Relaxed point defects in Lu2Si2O7 (C2/m)

Each is one defect in a periodic cell, named by the atoms that it adds and removes. Nearby atoms may have rearranged, and its site needn't be the most stable one. Unless it was free, the lattice is the bulk crystal's, which may come from another functional.

O in place of one Lu atom (Lu11O43Si12, charge -1), loosely relaxed in r2SCAN:
66
Lattice="1.9682 0 -9.2475 0.9841 -8.8304 -4.6237 -10.1368 -4.4152 0.0133" pbc="T T T"
O -2.447 -10.206 -12.844
O -5.762 -11.939 -12.671
O 0.095 -8.91 -12.573
Si -2.724 -8.88 -11.96
O -4.274 -8.867 -11.473
Si 0.92 -8.973 -11.171
Si -5.874 -8.821 -11.119
O -1.871 -8.887 -10.58
O 1.451 -4.343 -10.499
O 0.7 -7.628 -10.258
O -2.664 -5.637 -10.256
O -6.166 -10.138 -10.191
O -6.137 -7.488 -10.187
Lu -1.368 -7.177 -9.356
Lu -1.455 -1.739 -9.351
Lu -4.781 -11.557 -9.277
Lu -8.138 -10.542 -9.294
Lu -4.737 -6.089 -9.25
Lu -8.141 -7.049 -9.208
O -0.047 -5.764 -8.369
O -3.438 -10.143 -8.26
O -3.321 -7.473 -8.289
O -6.745 -11.907 -8.235
O -6.669 -5.796 -8.181
O -0.054 -3.081 -8.179
O -0.903 -8.838 -7.955
O -7.726 -8.789 -7.928
O -4.2 -4.428 -7.922
Si -0.373 -4.487 -7.47
Si -3.683 -8.787 -7.391
Si -7.061 -4.468 -7.293
O 1.468 -8.734 -6.98
O -5.272 -8.644 -7.032
O -8.636 -4.707 -6.94
O -1.844 -4.487 -6.829
Si -6.822 -8.734 -6.593
Si -0.091 -8.735 -6.546
Si -3.457 -4.47 -6.495
O -2.919 -8.837 -5.967
O 0.507 -4.682 -5.972
O -6.283 -4.486 -5.857
O -7.064 -10.119 -5.767
O -0.496 -7.346 -5.772
O 1.084 -5.928 -5.811
O -3.792 -5.819 -5.653
O -0.42 -1.468 -5.651
O -7.181 -7.472 -5.637
O -3.745 -3.127 -5.618
Lu -2.342 -7.125 -4.575
Lu -5.748 -6.132 -4.554
Lu -2.381 -1.735 -4.599
Lu -5.968 -11.515 -4.501
Lu -9.11 -7.205 -4.505
O -4.402 -7.542 -3.589
O -7.778 -5.751 -3.554
O -0.998 -3.073 -3.586
O -1.713 -5.653 -3.272
O -5.157 -4.395 -3.298
O -8.639 -8.755 -3.235
Si -8.076 -4.385 -2.701
Si -1.467 -4.256 -2.563
O -2.922 -3.715 -1.956
Si -4.489 -4.232 -1.831
O -7.292 -4.414 -1.287
O -5.033 -2.962 -0.989
O -1.337 -1.221 -0.983

O in place of one Lu atom (Lu11O43Si12, charge -3), loosely relaxed in r2SCAN:
66
Lattice="1.9682 0 -9.2475 0.9841 -8.8304 -4.6237 -10.1368 -4.4152 0.0133" pbc="T T T"
O -6.099 -12.262 -13.449
O -2.482 -10.22 -12.788
O 0.088 -8.878 -12.588
O -5.664 -11.503 -12.179
Si -2.745 -8.851 -11.958
O -4.278 -8.778 -11.415
Si 0.908 -8.891 -11.181
Si -5.89 -8.795 -11.104
O -1.865 -8.829 -10.596
O 1.436 -4.379 -10.542
O 0.674 -7.552 -10.267
O -2.697 -5.689 -10.28
O -6.201 -7.441 -10.226
O -6.151 -10.074 -10.108
Lu -4.81 -11.579 -9.285
Lu -1.327 -7.13 -9.315
Lu 1.933 -2.653 -9.251
Lu -1.49 -1.722 -9.337
Lu -8.154 -10.501 -9.229
Lu -4.789 -6.158 -9.191
O -6.799 -11.972 -8.264
O -3.485 -10.107 -8.312
O -3.208 -7.425 -8.291
O -0.028 -5.718 -8.322
O -0.106 -3.069 -8.32
O -6.756 -5.82 -8.151
O -0.882 -8.89 -8.013
O -7.719 -8.769 -7.955
O -4.381 -4.439 -7.914
Si -3.712 -8.733 -7.456
Si -7.074 -4.403 -7.354
Si -0.352 -4.405 -7.392
O -5.287 -8.313 -7.337
O -1.96 -4.436 -7.06
O 1.457 -8.834 -6.942
O -8.644 -4.501 -6.939
Si -6.745 -8.701 -6.66
Si -0.134 -8.778 -6.564
Si -3.502 -4.454 -6.553
O -3.086 -8.88 -5.983
O 0.432 -4.349 -6.03
O -6.615 -10.086 -5.914
O -6.292 -4.503 -5.902
O -0.612 -7.447 -5.841
O -3.792 -5.797 -5.682
O -0.402 -1.39 -5.672
O -7.121 -7.484 -5.649
O -3.774 -3.124 -5.639
Lu -2.329 -7.135 -4.668
Lu -2.374 -1.714 -4.67
Lu -5.968 -11.521 -4.595
Lu -5.784 -6.14 -4.59
Lu 0.983 -2.928 -4.637
O -4.426 -7.55 -3.636
O -7.787 -5.796 -3.613
O -1.046 -3.071 -3.604
O -1.689 -5.677 -3.335
O -5.185 -4.392 -3.307
O -8.637 -8.789 -3.224
Si -8.096 -4.467 -2.727
Si -1.481 -4.287 -2.61
O -2.949 -3.801 -2.006
Si -4.513 -4.282 -1.835
O -7.248 -4.505 -1.343
O -5.014 -3.019 -0.954
O -1.408 -1.286 -1.036

O in place of one Lu atom (Lu11O43Si12, charge -5), loosely relaxed in r2SCAN:
66
Lattice="1.9682 0 -9.2475 0.9841 -8.8304 -4.6237 -10.1368 -4.4152 0.0133" pbc="T T T"
O -6.1 -12.664 -13.62
O -2.531 -10.194 -12.779
O 0.135 -8.893 -12.582
Si -2.756 -8.83 -11.946
O -5.191 -11.546 -11.728
O -7.596 -13.157 -11.507
O -4.291 -8.617 -11.406
Si 0.973 -8.842 -11.174
Si -5.91 -8.732 -11.09
O -1.879 -8.823 -10.58
O 1.384 -4.332 -10.512
O 0.62 -7.506 -10.279
O -6.292 -7.334 -10.304
O -2.668 -5.64 -10.305
O -6.17 -9.889 -9.982
Lu -4.823 -11.596 -9.584
Lu -1.371 -7.093 -9.301
Lu -8.147 -10.473 -9.238
Lu -4.879 -6.096 -9.215
Lu 1.952 -2.554 -9.186
O -6.793 -11.992 -8.393
O -3.465 -10.135 -8.38
O -3.319 -7.456 -8.35
O 0.008 -5.726 -8.319
O -0.149 -3.056 -8.315
O -0.915 -8.849 -7.996
O -6.706 -5.97 -7.972
O -7.776 -8.734 -7.925
O -4.295 -4.487 -7.938
Si -3.738 -8.791 -7.494
Si -0.334 -4.41 -7.404
Si -6.973 -4.281 -7.418
O -5.315 -8.497 -7.272
O 1.451 -8.81 -7.089
O -1.925 -4.58 -7.095
Si -6.797 -8.783 -6.623
Si -0.099 -8.748 -6.565
Si -3.455 -4.523 -6.566
O -3.051 -8.878 -6.028
O 0.406 -4.31 -6.02
O -6.811 -10.203 -5.939
O -6.305 -4.69 -5.884
O -0.585 -7.414 -5.843
O -3.758 -5.861 -5.695
O -0.344 -1.343 -5.651
O -3.63 -3.195 -5.639
O -7.098 -7.604 -5.544
Lu -2.368 -1.695 -4.66
Lu -9.14 -7.343 -4.587
Lu -2.298 -7.134 -4.643
Lu -5.773 -6.165 -4.561
Lu -6.212 -11.572 -4.491
O -4.351 -7.553 -3.62
O -7.791 -5.819 -3.64
O -1.039 -3.033 -3.574
O -5.16 -4.365 -3.365
O -1.758 -5.604 -3.327
O -8.652 -8.84 -3.212
Si -8.08 -4.45 -2.804
Si -1.535 -4.225 -2.572
O -2.997 -3.689 -1.991
Si -4.584 -4.216 -1.86
O -7.182 -4.508 -1.462
O -1.402 -1.257 -1.047
O -5.1 -2.982 -0.945
Lu -3.52 -1.732 -0.113

O in place of one Lu atom (Lu11O43Si12, charge +2, atomic moments summing to 0.9 μB), loosely relaxed in r2SCAN:
66
Lattice="1.9682 0 -9.2475 0.9841 -8.8304 -4.6237 -10.1368 -4.4152 0.0133" pbc="T T T"
O -2.409 -10.185 -12.884
O -5.567 -11.865 -12.558
O 0.072 -8.847 -12.605
Si -2.709 -8.876 -11.988
O -4.319 -8.874 -11.627
Si 0.89 -8.837 -11.212
Si -5.774 -8.888 -10.978
O -1.935 -8.904 -10.578
O 1.546 -4.402 -10.585
O -6.18 -7.495 -10.312
O 0.594 -7.523 -10.293
O -2.746 -5.727 -10.269
O -6.168 -10.18 -10.148
Lu -1.412 -7.178 -9.32
Lu 1.945 -2.667 -9.258
Lu -1.439 -1.681 -9.327
Lu -4.791 -11.616 -9.219
Lu 1.928 -6.153 -9.237
Lu -4.775 -6.104 -9.241
O -3.367 -7.508 -8.327
O -0.082 -5.75 -8.332
O -0.097 -3.079 -8.343
O -6.797 -11.915 -8.207
O -3.424 -10.19 -8.241
O -6.777 -5.734 -8.232
O -0.892 -8.934 -8.055
O -4.193 -4.462 -7.935
O -7.8 -8.794 -7.842
Si -0.368 -4.417 -7.466
Si -3.712 -8.81 -7.43
Si -7.078 -4.44 -7.274
O -5.312 -8.677 -7.109
O 1.477 -0.006 -6.983
O 1.443 -8.716 -6.899
O -1.838 -4.422 -6.781
Si -0.128 -8.901 -6.644
Si -6.826 -8.798 -6.525
Si -3.462 -4.468 -6.495
O 0.596 -4.337 -6.12
O -2.92 -8.776 -6
O -0.737 -7.525 -5.932
O -6.318 -4.527 -5.849
O -6.955 -10.16 -5.687
O -0.397 -1.364 -5.719
O -7.164 -7.531 -5.558
O -3.813 -5.801 -5.638
O -3.818 -3.132 -5.641
Lu 0.958 -2.64 -4.704
Lu -2.409 -1.782 -4.69
Lu -5.794 -11.55 -4.588
Lu -2.415 -7.092 -4.573
Lu -5.781 -6.154 -4.537
O -8.803 -10.16 -3.894
O -4.384 -7.509 -3.565
O -7.855 -5.763 -3.555
O -0.911 -3.1 -3.642
O -1.225 -5.739 -3.499
O -8.654 -9.021 -3.289
O -5.257 -4.445 -3.281
Si -8.103 -4.4 -2.675
Si -1.338 -4.362 -2.683
O -2.882 -4.147 -2.232
Si -4.463 -4.368 -1.875
O -7.279 -4.428 -1.286
O -1.387 -1.362 -1.083
O -4.835 -3.047 -1.011

O in place of one Lu atom (Lu11O43Si12, charge -2, atomic moments summing to 0.9 μB), loosely relaxed in r2SCAN:
66
Lattice="1.9682 0 -9.2475 0.9841 -8.8304 -4.6237 -10.1368 -4.4152 0.0133" pbc="T T T"
O -2.424 -10.266 -12.771
O -5.754 -11.902 -12.662
O 0.081 -8.917 -12.554
Si -2.738 -8.918 -11.937
O -4.28 -8.947 -11.416
Si 0.917 -8.964 -11.159
Si -5.887 -8.849 -11.104
O -1.865 -8.89 -10.571
O 1.44 -4.381 -10.505
O -2.668 -5.709 -10.291
O -6.208 -10.155 -10.166
O 0.722 -7.623 -10.235
O -6.143 -7.5 -10.199
Lu -1.324 -7.185 -9.363
Lu -1.487 -1.734 -9.351
Lu -4.816 -11.568 -9.255
Lu -8.148 -10.528 -9.21
Lu -8.155 -7.072 -9.228
Lu -4.749 -6.149 -9.167
O -3.515 -10.081 -8.283
O -3.159 -7.409 -8.271
O -0.074 -5.73 -8.342
O -6.791 -11.951 -8.211
O -6.734 -5.757 -8.219
O -0.079 -3.063 -8.216
O -0.889 -8.897 -7.978
O -7.709 -8.777 -7.905
O -4.235 -4.466 -7.896
Si -0.405 -4.44 -7.455
Si -3.695 -8.699 -7.433
O -5.259 -8.197 -7.327
Si -7.073 -4.438 -7.304
O 1.448 -8.807 -6.922
O -8.645 -4.67 -6.935
O -1.884 -4.417 -6.833
Si -6.684 -8.661 -6.644
Si -0.138 -8.79 -6.532
Si -3.486 -4.462 -6.478
O -3.086 -8.873 -5.953
O 0.477 -4.514 -5.994
O -6.464 -10.033 -5.892
O -6.299 -4.488 -5.862
O -0.614 -7.473 -5.767
O 1.144 -5.74 -5.812
O -7.155 -7.46 -5.637
O -3.787 -5.807 -5.618
O -3.789 -3.128 -5.589
O -0.415 -1.465 -5.644
Lu -2.35 -7.167 -4.596
Lu -2.393 -1.746 -4.602
Lu -5.953 -11.519 -4.524
Lu -9.099 -7.226 -4.517
Lu -5.755 -6.132 -4.549
O -4.456 -7.588 -3.588
O -1.001 -3.108 -3.602
O -7.779 -5.774 -3.541
O -1.685 -5.702 -3.284
O -5.19 -4.392 -3.282
O -8.624 -8.761 -3.232
Si -8.095 -4.429 -2.662
Si -1.461 -4.301 -2.585
O -2.931 -3.779 -2.01
Si -4.492 -4.287 -1.823
O -7.29 -4.466 -1.261
O -1.39 -1.312 -1.016
O -4.989 -3.05 -0.918

O in place of one Lu atom (Lu11O43Si12, charge -4, atomic moments summing to 0.9 μB), loosely relaxed in r2SCAN:
66
Lattice="1.9682 0 -9.2475 0.9841 -8.8304 -4.6237 -10.1368 -4.4152 0.0133" pbc="T T T"
O -6.19 -12.36 -13.528
O -2.51 -10.209 -12.775
O 0.126 -8.894 -12.583
Si -2.755 -8.845 -11.94
O -5.251 -11.56 -11.821
O -4.287 -8.681 -11.389
Si 0.955 -8.867 -11.172
Si -5.909 -8.757 -11.091
O -1.866 -8.837 -10.586
O 1.394 -4.355 -10.529
O 0.651 -7.527 -10.271
O -6.26 -7.37 -10.279
O -2.691 -5.671 -10.325
O -6.192 -9.942 -10.011
Lu -4.841 -11.602 -9.542
Lu -1.344 -7.117 -9.32
Lu -1.525 -1.734 -9.345
Lu -8.158 -10.478 -9.221
Lu -4.803 -6.144 -9.234
Lu 1.935 -2.618 -9.225
O -3.504 -10.137 -8.373
O -6.802 -11.989 -8.346
O -3.252 -7.457 -8.338
O -0.019 -5.722 -8.318
O -0.126 -3.065 -8.313
O -6.75 -5.785 -8.17
O -0.909 -8.883 -8.017
O -7.75 -8.741 -7.927
O -4.307 -4.505 -7.944
Si -3.731 -8.777 -7.495
Si -0.338 -4.409 -7.388
Si -6.999 -4.292 -7.374
O -5.302 -8.372 -7.322
O 1.443 -8.803 -7.011
O -1.93 -4.504 -7.049
O -8.594 -4.393 -6.891
Si -0.135 -8.764 -6.577
Si -6.758 -8.739 -6.638
Si -3.475 -4.511 -6.561
O -3.078 -8.901 -6.021
O 0.44 -4.336 -6.023
O -6.669 -10.143 -5.923
O -0.623 -7.435 -5.855
O -6.297 -4.687 -5.888
O -3.768 -5.845 -5.679
O -3.705 -3.175 -5.651
O -0.361 -1.367 -5.654
O -7.105 -7.543 -5.592
Lu -2.325 -7.149 -4.653
Lu -2.379 -1.722 -4.672
Lu -9.141 -7.348 -4.599
Lu -6.059 -11.535 -4.513
Lu -5.778 -6.16 -4.542
O -4.38 -7.565 -3.621
O -7.792 -5.816 -3.591
O -1.041 -3.065 -3.599
O -1.74 -5.652 -3.324
O -5.2 -4.348 -3.342
O -8.637 -8.834 -3.221
Si -8.097 -4.448 -2.761
Si -1.518 -4.261 -2.597
O -2.983 -3.733 -2.014
Si -4.558 -4.238 -1.861
O -7.26 -4.478 -1.37
O -1.401 -1.271 -1.041
O -5.058 -3.014 -0.928

O in place of one Si atom (Lu12O43Si11, charge +2), loosely relaxed in r2SCAN:
66
Lattice="1.9682 0 -9.2475 0.9841 -8.8304 -4.6237 -10.1368 -4.4152 0.0133" pbc="T T T"
O -2.362 -10.156 -12.857
O -5.717 -12.025 -12.765
O 0.135 -8.806 -12.658
O 1.597 -8.812 -12.186
Si -2.64 -8.819 -11.974
O -4.134 -8.769 -11.324
Si -5.783 -8.782 -11.06
Si 0.34 -8.825 -10.958
O -1.533 -8.828 -10.7
O 1.455 -4.39 -10.509
O -2.751 -5.771 -10.319
O -6.134 -10.127 -10.214
O -6.162 -7.448 -10.179
O 0.528 -7.441 -10.168
Lu -1.4 -1.777 -9.376
Lu -4.781 -11.507 -9.256
Lu -4.708 -6.073 -9.281
Lu -8.149 -10.509 -9.201
Lu 1.933 -2.703 -9.186
Lu -1.422 -7.056 -9.112
O -6.762 -11.916 -8.252
O -3.42 -10.161 -8.239
O -3.434 -7.497 -8.211
O -0.011 -5.736 -8.178
O -0.078 -3.07 -8.169
O -6.703 -5.638 -8.148
O -4.177 -4.384 -7.989
O -7.681 -8.827 -7.876
O -0.914 -8.84 -7.929
O -7.049 -4.415 -7.372
Si -3.737 -8.84 -7.328
Si -0.31 -4.416 -7.268
O -5.296 -8.924 -6.878
O -1.872 -4.516 -6.798
Si -6.874 -8.886 -6.47
Si -0.072 -8.835 -6.537
Si -3.47 -4.392 -6.54
O -6.328 -4.417 -6.148
O -2.894 -8.823 -5.941
O 0.511 -4.442 -5.869
O -0.378 -7.482 -5.666
O -3.866 -5.73 -5.69
O -3.788 -3.053 -5.664
O -7.186 -10.223 -5.568
O -7.147 -7.533 -5.606
O -0.445 -1.386 -5.557
Lu -2.389 -7.02 -4.78
Lu -5.697 -11.556 -4.667
Lu -9.123 -7.154 -4.555
Lu -5.769 -6.18 -4.641
Lu 0.958 -6.136 -4.54
Lu -2.398 -1.791 -4.496
O -4.331 -7.492 -3.63
O -7.729 -5.753 -3.616
O -1.023 -5.764 -3.56
O -0.957 -3.092 -3.562
O -5.26 -4.438 -3.391
O -8.501 -8.835 -3.248
Si -8.05 -4.416 -2.734
Si -1.299 -4.416 -2.677
O -9.626 -4.434 -2.325
O -2.885 -4.33 -2.343
Si -4.463 -4.432 -1.977
O -7.231 -4.405 -1.334
O -4.779 -3.084 -1.1
O -1.375 -1.349 -1.033

O in place of one Si atom (Lu12O43Si11, charge -2), loosely relaxed in r2SCAN:
66
Lattice="1.9682 0 -9.2475 0.9841 -8.8304 -4.6237 -10.1368 -4.4152 0.0133" pbc="T T T"
O -2.402 -10.098 -12.804
O 0.218 -8.79 -12.596
O -5.192 -11.273 -12.196
Si -2.693 -8.758 -11.922
O -4.279 -8.461 -11.576
O 2.335 -7.604 -11.413
Si 0.972 -8.49 -11.171
Si -5.852 -8.662 -11.127
O 1.37 -4.383 -10.606
O -1.973 -8.856 -10.484
O -2.756 -5.687 -10.36
O 0.215 -7.352 -10.265
O -6.277 -7.315 -10.306
O -6.122 -9.876 -10.094
Lu -4.945 -11.663 -9.932
Lu 1.931 -6.196 -9.434
Lu -4.77 -6.067 -9.353
Lu 1.927 -2.819 -9.187
Lu -1.402 -1.678 -9.235
Lu -1.523 -7.082 -9.123
O -6.816 -12.01 -8.45
O -3.497 -10.253 -8.335
O -3.607 -7.588 -8.257
O 0.036 -5.836 -8.208
O -0.125 -3.162 -8.19
O -6.636 -6.067 -8.127
O -4.181 -4.498 -7.994
O -7.731 -8.946 -7.898
O -0.934 -8.823 -7.863
Si -3.836 -8.968 -7.381
Si -0.275 -4.535 -7.284
O -7.206 -5.078 -7.214
O -1.864 -4.76 -6.914
O -5.358 -9.113 -6.831
Si -3.437 -4.55 -6.562
Si -6.958 -9.027 -6.467
Si -0.027 -8.853 -6.505
O -6.318 -4.866 -6.101
O -2.933 -8.878 -6.007
O 0.489 -4.433 -5.883
O -3.684 -3.163 -5.739
O -0.008 -1.062 -5.7
O -7.306 -10.348 -5.573
O -7.123 -7.666 -5.567
O -3.818 -5.835 -5.643
O -0.234 -7.554 -5.54
Lu -2.309 -7.134 -4.724
Lu 1 -2.714 -4.694
Lu -2.51 -1.685 -4.56
Lu -5.767 -11.503 -4.512
Lu -5.756 -6.273 -4.522
Lu -9.033 -10.792 -4.004
O -1.11 -5.665 -3.66
O -0.988 -2.986 -3.67
O -4.214 -7.478 -3.566
O -7.705 -5.837 -3.552
O -5.324 -4.395 -3.428
O -8.68 -8.782 -3.24
Si -8.036 -4.421 -2.797
Si -1.362 -4.321 -2.795
O -2.941 -4.167 -2.459
O 0.514 -0.08 -2.416
Si -4.511 -4.314 -2.02
O -7.292 -4.324 -1.345
O -4.757 -3.028 -1.037
O -1.339 -1.37 -0.99

O in place of one Si atom (Lu12O43Si11, charge -4), loosely relaxed in r2SCAN:
66
Lattice="1.9682 0 -9.2475 0.9841 -8.8304 -4.6237 -10.1368 -4.4152 0.0133" pbc="T T T"
O -2.406 -10.075 -12.838
O -5.362 -11.205 -12.492
O 0.246 -8.836 -12.507
Si -2.731 -8.746 -11.949
O -4.312 -8.577 -11.628
Si -5.865 -8.745 -11.164
O -7.765 -12.347 -11.004
Si 0.905 -8.568 -11.027
O 1.395 -4.406 -10.569
O -2.021 -8.811 -10.502
O -6.25 -7.384 -10.365
O 0.132 -7.328 -10.268
O -2.85 -5.723 -10.288
O -6.125 -9.971 -10.146
Lu -4.808 -11.588 -9.477
Lu 1.927 -6.244 -9.454
Lu -8.155 -7.167 -9.16
Lu -4.977 -6.018 -9.202
Lu -1.388 -1.701 -9.182
Lu -1.611 -7.04 -9.102
O -7.038 -5.319 -8.775
O -6.787 -11.911 -8.307
O -3.418 -10.217 -8.235
O -3.629 -7.565 -8.208
O -0.111 -5.759 -8.18
O -0.077 -3.096 -8.128
O -7.707 -8.967 -7.964
O -4.154 -4.409 -8.04
O -0.957 -8.778 -7.862
O -6.65 -6.383 -7.778
Si -3.792 -8.922 -7.315
Si -0.436 -4.456 -7.246
O -5.331 -9.086 -6.822
O -1.997 -4.451 -6.848
Si -6.944 -9 -6.544
Si -0.051 -8.88 -6.514
Si -3.755 -4.443 -6.447
O -5.533 -4.495 -5.967
O -2.919 -8.851 -5.933
O 0.448 -4.455 -5.879
O -7.304 -10.366 -5.755
O -7.143 -7.701 -5.559
O -0.254 -7.583 -5.553
O -3.624 -5.892 -5.639
O -3.649 -2.993 -5.637
O -0.301 -1.151 -5.56
Lu -5.716 -6.142 -4.722
Lu 0.988 -2.73 -4.678
Lu -2.285 -7.153 -4.612
Lu -2.382 -1.64 -4.611
Lu -5.797 -11.498 -4.545
Lu -8.991 -10.663 -4.33
O -7.716 -5.738 -3.703
O -4.278 -7.441 -3.577
O -1.003 -5.737 -3.593
O -1.021 -3.053 -3.623
O -8.716 -8.761 -3.274
O -5.308 -4.393 -3.321
Si -8.039 -4.409 -2.793
Si -1.34 -4.395 -2.744
O -2.923 -4.416 -2.399
O 0.497 -0.11 -2.445
Si -4.491 -4.391 -1.928
O -7.261 -4.342 -1.381
O -1.416 -1.409 -1.064
O -4.665 -3.05 -1.019

O in place of one Si atom (Lu12O43Si11, charge -6), relaxed in r2SCAN:
66
Lattice="1.9682 0 -9.2475 0.9841 -8.8304 -4.6237 -10.1368 -4.4152 0.0133" pbc="T T T"
O -2.433 -10.06 -12.872
O -5.406 -11.225 -12.719
O 0.257 -8.771 -12.52
Si -2.752 -8.726 -11.993
O -4.329 -8.607 -11.661
Si -5.87 -8.726 -11.159
Si 0.903 -8.527 -11.025
O -7.755 -12.344 -10.926
O -1.994 -8.765 -10.571
O 1.365 -4.444 -10.61
O -6.22 -7.384 -10.318
O 0.15 -7.264 -10.286
O -2.817 -5.73 -10.318
O -6.106 -10.008 -10.195
Lu 1.959 -6.215 -9.429
Lu -4.803 -11.562 -9.324
Lu 1.919 -2.727 -9.22
Lu -1.451 -1.636 -9.213
Lu -1.613 -6.987 -9.131
Lu -5.146 -6.07 -8.866
O -6.835 -11.949 -8.251
O -3.466 -10.07 -8.265
O -3.49 -7.562 -8.302
O -7.098 -5.756 -8.309
O -0.125 -5.673 -8.171
O -0.085 -3.016 -8.18
O -4.217 -4.296 -8.079
O -7.539 -8.859 -8.044
O -0.908 -8.715 -7.893
Si -4.034 -8.786 -7.252
Si -0.488 -4.345 -7.285
O -2.056 -4.255 -6.973
O -5.383 -7.631 -6.945
O -5.29 -9.855 -6.636
Si -6.728 -8.884 -6.606
Si -0.056 -8.862 -6.533
Si -3.788 -4.306 -6.496
O -5.549 -4.413 -5.978
O -7.475 -10.226 -5.883
O -2.993 -8.763 -5.938
O 0.314 -4.334 -5.885
O -3.556 -5.736 -5.66
O -0.255 -7.556 -5.589
O -3.693 -2.896 -5.626
O -0.337 -1.105 -5.563
O -7.283 -7.704 -5.518
Lu -5.726 -6.211 -4.948
Lu -5.84 -11.402 -4.814
Lu -2.322 -7.112 -4.651
Lu 0.954 -2.679 -4.663
Lu -2.457 -1.544 -4.58
Lu -9.006 -10.551 -4.467
O -7.684 -5.755 -3.726
O -1.01 -5.705 -3.666
O -4.328 -7.423 -3.648
O -1.072 -3.005 -3.616
O -5.346 -4.387 -3.308
O -8.758 -8.715 -3.246
Si -8.031 -4.479 -2.764
Si -1.353 -4.389 -2.79
O -2.94 -4.442 -2.491
O 0.493 -0.219 -2.432
Si -4.483 -4.418 -1.947
O -7.33 -4.436 -1.314
O -1.481 -1.372 -1.093
O -4.589 -3.089 -1.018

O in place of one Si atom (Lu12O43Si11, charge +1, atomic moments summing to 0.9 μB), loosely relaxed in r2SCAN:
66
Lattice="1.9682 0 -9.2475 0.9841 -8.8304 -4.6237 -10.1368 -4.4152 0.0133" pbc="T T T"
O -2.325 -10.153 -12.895
O 0.138 -8.816 -12.669
O -5.664 -11.816 -12.603
O 1.606 -8.78 -12.189
Si -2.642 -8.821 -12.015
O -4.134 -8.863 -11.376
Si -5.779 -8.827 -11.113
Si 0.342 -8.823 -10.97
O -1.537 -8.822 -10.73
O 1.453 -4.433 -10.527
O -6.15 -7.459 -10.325
O -2.745 -5.777 -10.311
O -6.142 -10.118 -10.192
O 0.512 -7.442 -10.17
Lu -1.375 -1.794 -9.392
Lu -4.781 -11.466 -9.2
Lu -8.159 -10.518 -9.201
Lu -8.128 -7.111 -9.168
Lu -4.82 -6.106 -9.212
Lu -1.45 -7.056 -9.121
O -6.755 -11.884 -8.205
O -3.364 -10.16 -8.211
O -3.446 -7.508 -8.202
O -0.043 -5.73 -8.186
O -0.06 -3.062 -8.177
O -6.621 -6.088 -8.089
O -4.196 -4.364 -7.977
O -7.692 -8.861 -7.871
O -0.913 -8.842 -7.94
Si -3.729 -8.846 -7.316
Si -0.311 -4.401 -7.28
O -7.054 -4.115 -7.224
O -8.651 -13.235 -6.951
O -5.292 -8.989 -6.894
O -1.875 -4.453 -6.812
Si -6.872 -8.914 -6.476
Si -0.08 -8.833 -6.545
Si -3.474 -4.358 -6.541
O -6.313 -4.23 -6.033
O -2.895 -8.818 -5.928
O 0.506 -4.447 -5.879
O -0.407 -7.485 -5.675
O -3.847 -5.71 -5.7
O -7.194 -10.261 -5.594
O -7.127 -7.6 -5.551
O -3.776 -3.032 -5.643
O -0.435 -1.383 -5.567
Lu -2.413 -7.019 -4.771
Lu -5.704 -11.558 -4.654
Lu -5.804 -6.105 -4.744
Lu -9.109 -7.169 -4.56
Lu 0.972 -6.168 -4.564
Lu -2.379 -1.792 -4.509
O -4.374 -7.478 -3.659
O -7.752 -5.715 -3.655
O -1.029 -5.771 -3.587
O -0.949 -3.102 -3.565
O -5.279 -4.446 -3.379
O -8.517 -8.887 -3.289
Si -8.055 -4.406 -2.725
Si -1.3 -4.434 -2.687
O -2.891 -4.339 -2.369
Si -4.468 -4.455 -1.972
O -7.266 -4.419 -1.307
O -4.775 -3.096 -1.103
O -1.361 -1.351 -1.047

O in place of one Si atom (Lu12O43Si11, charge -1, atomic moments summing to 0.9 μB), loosely relaxed in r2SCAN:
66
Lattice="1.9682 0 -9.2475 0.9841 -8.8304 -4.6237 -10.1368 -4.4152 0.0133" pbc="T T T"
O -2.434 -10.125 -12.801
O 0.185 -8.797 -12.602
O -5.272 -11.365 -12.254
Si -2.697 -8.782 -11.918
O -4.286 -8.502 -11.567
O 2.321 -7.59 -11.495
Si 0.981 -8.493 -11.202
Si -5.858 -8.667 -11.104
O 1.377 -4.378 -10.606
O -1.966 -8.872 -10.486
O -2.75 -5.699 -10.363
O 0.236 -7.372 -10.265
O -6.266 -7.331 -10.253
O -6.092 -9.917 -10.105
Lu -4.889 -11.638 -9.681
Lu 1.937 -6.203 -9.452
Lu -4.727 -6.082 -9.354
Lu 1.904 -2.815 -9.189
Lu -1.409 -1.689 -9.217
Lu -1.5 -7.1 -9.123
O -6.808 -12.01 -8.419
O -3.518 -10.27 -8.326
O -3.593 -7.602 -8.256
O 0.047 -5.842 -8.207
O -0.119 -3.169 -8.173
O -6.652 -5.948 -8.084
O -4.214 -4.49 -7.985
O -7.72 -8.936 -7.911
O -0.949 -8.845 -7.87
Si -3.833 -8.968 -7.368
O -6.997 -4.809 -7.303
Si -0.282 -4.548 -7.277
O -1.879 -4.758 -6.928
O -5.357 -9.114 -6.833
Si -3.45 -4.547 -6.557
Si -6.956 -9.015 -6.478
Si -0.045 -8.865 -6.51
O -6.292 -4.801 -6.084
O -2.935 -8.897 -5.999
O 0.478 -4.469 -5.865
O -3.698 -3.168 -5.718
O 0.063 -1.066 -5.742
O -7.303 -10.327 -5.569
O -7.128 -7.643 -5.594
O -0.264 -7.551 -5.568
O -3.834 -5.841 -5.647
Lu -9.134 -7.131 -4.681
Lu -2.326 -7.145 -4.728
Lu -5.754 -11.52 -4.576
Lu -2.507 -1.695 -4.556
Lu -5.753 -6.292 -4.532
Lu -9.12 -10.741 -4.105
O -1.141 -5.65 -3.673
O -0.979 -2.981 -3.669
O -4.24 -7.494 -3.566
O -7.695 -5.846 -3.546
O -5.319 -4.398 -3.417
O -8.672 -8.788 -3.225
Si -8.053 -4.44 -2.787
Si -1.362 -4.312 -2.792
O -2.938 -4.146 -2.447
O 0.498 -0.091 -2.423
Si -4.498 -4.321 -2.007
O -7.307 -4.349 -1.336
O -4.77 -3.037 -1.035
O -1.348 -1.372 -0.983
